Relaxed surfaces of SrAg4Pt (P-6m2)

Miller indices refer to the conventional cell with roughly a = 5.5 Å, c = 4.5 Å. A slab's termination, or an adsorbate's site, needn't be the most stable one. Unless it was free, the lattice is the bulk crystal's, which may come from another functional.

A (10-10) slab (12 Ag, 3 Pt and 3 Sr atoms), relaxed in PBEsol with the first 6 atoms held:
18
Lattice="4.5365 0 0 0 5.5398 0 0 0 28.1937" pbc="T T F"
Ag 0 0 12.498
Ag 2.268 1.39 13.3
Ag 2.268 4.15 13.3
Pt 0 2.77 14.097
Sr 0 0 15.696
Ag 2.268 2.77 15.69
Ag 0 2.77 7.856
Ag 2.268 1.393 8.513
Ag 2.268 4.146 8.513
Pt 0 0 9.288
Ag 2.268 0 10.891
Sr 0 2.77 10.892
Ag 0 2.77 17.276
Ag 2.268 1.385 18.136
Ag 2.268 4.155 18.136
Pt 0 0 18.953
Sr 0 2.77 20.382
Ag 2.268 0 20.533

A (10-10) slab (24 Ag, 6 Pt and 6 Sr atoms), relaxed in PBEsol with the first 14 atoms held:
36
Lattice="7.1603 0 0 1.4119 7.0197 0 0 0 29.7929" pbc="T T F"
Ag 0 0 12.498
Ag 4.286 3.51 12.498
Ag 4.648 0.874 13.3
Ag 6.799 2.636 13.3
Ag 1.773 4.384 13.3
Ag 3.925 6.146 13.3
Pt 2.143 1.755 14.097
Pt 6.429 5.265 14.097
Sr 0 0 15.696
Ag 3.58 0 15.69
Ag 0.706 3.51 15.69
Sr 4.286 3.51 15.696
Ag 2.143 1.755 17.295
Ag 6.429 5.265 17.295
Ag 6.429 5.265 7.997
Ag 4.575 0.941 8.538
Ag 6.871 2.569 8.538
Ag 1.825 4.3 8.538
Ag 3.873 6.23 8.538
Pt 4.398 3.601 9.338
Pt 8.46 6.927 9.337
Sr 2.142 1.754 10.753
Ag 5.723 1.755 10.898
Ag 2.849 5.264 10.898
Sr 6.429 5.265 10.975
Ag 4.66 0.867 18.128
Ag 6.801 2.621 18.126
Ag 1.768 4.398 18.128
Ag 3.911 6.151 18.126
Pt 4.284 3.508 18.893
Pt 0.002 0.002 19.009
Sr 2.218 1.816 20.405
Sr 6.354 5.203 20.399
Ag 5.675 1.816 20.539
Ag 2.899 5.205 20.539
Ag 8.571 7.019 21.85

A (11-21) slab (40 Ag, 10 Pt and 10 Sr atoms), relaxed in PBEsol with the first 14 atoms held:
60
Lattice="7.1603 0 0 -1.4623 14.2457 0 0 0 27.2204" pbc="T T F"
Ag 5.379 1.6 12.428
Ag 4.648 8.723 12.428
Ag 3.244 0.308 13.606
Ag 0.731 1.494 13.61
Sr 2.874 3.869 13.61
Ag 6.454 3.873 13.615
Pt 5.017 6.243 13.61
Ag 2.513 7.431 13.606
Ag 0 8.617 13.61
Sr 2.143 10.992 13.61
Ag 5.723 10.996 13.615
Pt 4.286 13.366 13.61
Ag 0.361 6.128 14.792
Ag -0.37 13.251 14.792
Ag -1.109 13.883 7.94
Ag 1.357 1.982 8.849
Sr 5.153 2.008 8.897
Ag 4.746 5.623 8.88
Ag 1.958 6.591 8.869
Ag 0.605 8.994 8.913
Sr 4.273 9.074 8.914
Ag 3.883 12.634 8.856
Ag 1.404 13.89 8.925
Pt -0.029 4.455 9.134
Pt -0.878 11.406 9.063
Ag 2.589 4.17 9.983
Ag 1.741 11.311 9.987
Pt 2.949 1.725 11.172
Ag 5.059 4.109 11.239
Ag 3.574 6.478 11.21
Pt 2.19 8.863 11.196
Ag 4.272 11.193 11.232
Sr -0.743 13.599 11.234
Ag 2.855 13.572 11.246
Ag 0.436 2.888 11.28
Sr 0.008 6.5 11.308
Ag -0.339 9.994 11.284
Ag 2.13 1.303 15.939
Sr 5.762 1.271 15.914
Ag 1.419 8.459 15.935
Pt 0.715 3.69 16.014
Ag 5.37 4.813 16.002
Ag 2.87 6.045 15.991
Sr 5.057 8.409 15.985
Pt 0.044 10.855 16.049
Ag 4.67 11.973 15.988
Ag 2.155 13.153 15.981
Ag 3.17 3.557 17.208
Ag 2.532 10.687 17.257
Pt 3.684 1.013 18.11
Pt 2.927 8.053 18.125
Ag 1.043 2.148 18.31
Ag 5.652 3.181 18.346
Sr 0.707 5.848 18.31
Ag 5.09 10.579 18.336
Sr 0.099 13.006 18.315
Ag 3.706 13.061 18.326
Ag 4.347 5.746 18.383
Ag 0.416 9.292 18.363
Ag 5.372 8.049 19.286

A (11-20) slab (20 Ag, 5 Pt and 5 Sr atoms), relaxed in PBEsol:
30
Lattice="4.5365 0 0 0 9.5953 0 0 0 29.239" pbc="T T F"
Ag 2.268 7.126 7.825
Sr 0 4.887 9.146
Ag 2.268 9.591 9.11
Ag 0 1.476 9.164
Pt 0 8.013 9.169
Ag 2.268 2.463 10.344
Ag 2.268 7.209 10.51
Pt 0 3.208 11.77
Ag 2.268 4.786 11.841
Sr 0 0.014 11.882
Ag 0 6.406 11.877
Ag 2.268 2.399 13.192
Ag 2.268 7.188 13.258
Ag 2.268 0.008 14.619
Ag 0 1.615 14.619
Sr 0 4.772 14.619
Pt 0 8.002 14.619
Ag 2.268 2.399 16.047
Ag 2.268 7.188 15.981
Sr 0 0.014 17.357
Ag 2.268 4.786 17.398
Ag 0 6.406 17.362
Pt 0 3.208 17.469
Ag 2.268 7.209 18.729
Ag 2.268 2.463 18.895
Ag 0 1.476 20.074
Sr 0 4.887 20.093
Pt 0 8.013 20.07
Ag 2.268 9.591 20.129
Ag 2.268 7.126 21.414

A (20-21) slab (40 Ag, 10 Pt and 10 Sr atoms), relaxed in PBEsol with the first 18 atoms held:
60
Lattice="10.6306 0 0 -2.8869 10.6969 0 0 0 26.003" pbc="T T F"
Ag 2.428 3.524 11.234
Ag 0.985 8.873 11.234
Sr 7.744 2.09 11.941
Sr 6.3 7.438 11.941
Pt 2.428 0.655 12.648
Pt 0.985 6.004 12.648
Ag 4.364 2.607 13.004
Ag 3.64 5.291 13.004
Ag 8.961 5.287 12.996
Ag 2.921 7.955 13.004
Ag 2.196 10.64 13.004
Ag 7.517 10.636 12.996
Ag 6.3 4.569 13.355
Ag 4.857 9.918 13.355
Sr 0.985 3.135 14.062
Sr -0.459 8.483 14.062
Pt 6.3 1.7 14.769
Pt 4.857 7.049 14.769
Sr 7.619 10.659 8.008
Ag 1.201 3.079 8.715
Pt 3.733 3.866 8.715
Ag -0.257 8.645 8.722
Pt 2.342 9.247 8.685
Ag 7.218 0.542 8.793
Ag 6.418 3.156 8.782
Ag 5.686 5.853 8.779
Ag 5.068 8.509 8.794
Ag 9.071 2.636 9.113
Ag 7.733 7.631 9.109
Sr 3.905 1.047 9.741
Sr 2.412 6.394 9.692
Pt 7.754 4.96 10.497
Pt 6.267 10.306 10.579
Ag 0.471 1.565 10.866
Ag -0.214 4.263 10.863
Ag 5.134 4.265 10.942
Ag -0.925 6.906 10.863
Ag -1.694 9.58 10.858
Ag 3.673 9.588 10.934
Ag 3.651 0.991 15.113
Ag 8.95 0.976 15.093
Ag 2.137 6.311 15.12
Ag 6.778 9.008 15.095
Ag 8.217 3.643 15.15
Ag 7.487 6.331 15.157
Ag 1.022 0.278 15.416
Ag -0.567 5.583 15.672
Sr 4.879 4.194 16.126
Sr 3.398 9.519 16.092
Pt -0.333 2.673 16.744
Pt -1.846 8.215 16.753
Ag 1.507 4.658 17.247
Ag 0.743 7.427 17.243
Ag 7.61 1.931 17.251
Ag 2.25 2.054 17.256
Ag 6.08 7.507 17.252
Ag 0.075 10.052 17.252
Ag 4.964 1.324 17.502
Ag 3.469 6.694 17.483
Sr 7.376 10.6 18.087

A (30-31) slab (28 Ag, 7 Pt and 7 Sr atoms), relaxed in PBEsol with the first 13 atoms held:
42
Lattice="5.5398 0 0 2.7699 14.4304 0 0 0 25.9577" pbc="T T F"
Ag 5.54 0.546 11.465
Sr 2.77 2.683 12.225
Pt 5.54 7.494 12.225
Ag 4.16 9.898 12.228
Ag 6.919 9.898 12.228
Ag 2.77 12.304 12.225
Ag 5.54 4.825 12.973
Ag 5.54 2.152 13.733
Sr 2.77 6.962 13.733
Pt 5.54 11.772 13.733
Ag 4.16 14.176 13.736
Ag 6.919 14.176 13.736
Ag 5.54 9.103 14.481
Ag 4.171 11.429 7.747
Ag 6.909 11.429 7.747
Ag 5.54 13.806 7.885
Pt 2.77 9.043 8.014
Ag 2.77 6.425 8.445
Sr 5.54 8.534 9.075
Ag 1.399 1.352 9.219
Ag 4.141 1.352 9.219
Pt 2.77 13.395 9.186
Ag 2.77 3.725 9.254
Ag 2.77 10.774 10.018
Pt 5.54 3.208 10.728
Ag 1.376 5.619 10.704
Ag 4.163 5.619 10.704
Ag 2.77 8.04 10.705
Sr 5.54 12.836 10.731
Ag 5.54 6.442 15.17
Sr 2.77 11.2 15.16
Pt 2.77 1.589 15.313
Ag 1.382 3.999 15.27
Ag 4.157 3.999 15.27
Ag 5.54 13.367 16.029
Sr 5.54 1.099 16.649
Pt 2.77 5.936 16.708
Ag 5.54 10.732 16.687
Ag 4.133 8.283 16.757
Ag 6.946 8.283 16.757
Ag 2.77 3.264 17.523
Sr 5.54 5.417 18.039

A (21-30) slab (24 Ag, 6 Pt and 6 Sr atoms), relaxed in PBEsol with the first 17 atoms held:
36
Lattice="4.5365 0 0 0 14.657 0 0 0 27.1763" pbc="T T F"
Sr 0 1.047 11.322
Ag 2.268 8.379 11.327
Ag 0 12.563 11.926
Ag 2.268 3.666 12.223
Ag 2.268 10.987 12.23
Pt 0 9.422 12.531
Sr 0 6.282 13.135
Ag 2.268 13.614 13.14
Ag 0 3.141 13.74
Ag 2.268 1.564 14.043
Ag 2.268 8.901 14.036
Pt 0 0 14.344
Sr 0 11.516 14.949
Ag 2.268 4.192 14.953
Ag 0 8.375 15.553
Ag 2.268 14.136 15.85
Ag 2.268 6.799 15.857
Ag 2.268 12.547 7.791
Ag 0 2.046 8.46
Ag 2.268 0.533 8.643
Pt 0 13.623 8.962
Ag 2.268 3.137 9.514
Sr 0 10.558 9.584
Ag 0 7.238 10.227
Ag 2.268 5.763 10.428
Ag 2.268 13.071 10.427
Pt 0 4.2 10.705
Pt 0 5.227 16.21
Sr 0 2.124 16.672
Ag 2.268 9.413 16.75
Ag 0 13.474 17.299
Ag 2.268 4.712 17.677
Ag 2.268 12.026 17.652
Pt 0 10.453 17.911
Sr 0 7.388 18.461
Ag 2.268 9.835 19.4
